Relaxed crystal structures

Sr4MoO6 (R-3c), relaxed in r2SCAN:
{"group": "R-3c", "cell": {"a": 9.833, "c": 11.915}, "sites": [["Sr", "6a", 0, 0, 0.25], ["Sr", "18e", 0.3614, 0, 0.25], ["Mo", "6b", 0, 0, 0], ["O", "36f", 0.0267, 0.1835, 0.4007]]}

SrUO3 (Pnma), relaxed in r2SCAN:
{"group": "Pnma", "cell": {"a": 6.228, "b": 8.599, "c": 6.005}, "sites": [["Sr", "4c", 0.0489, 0.25, 0.4875], ["U", "4a", 0, 0, 0], ["O", "4c", 0.4496, 0.25, 0.6094], ["O", "8d", 0.1971, 0.5577, 0.7046]]}
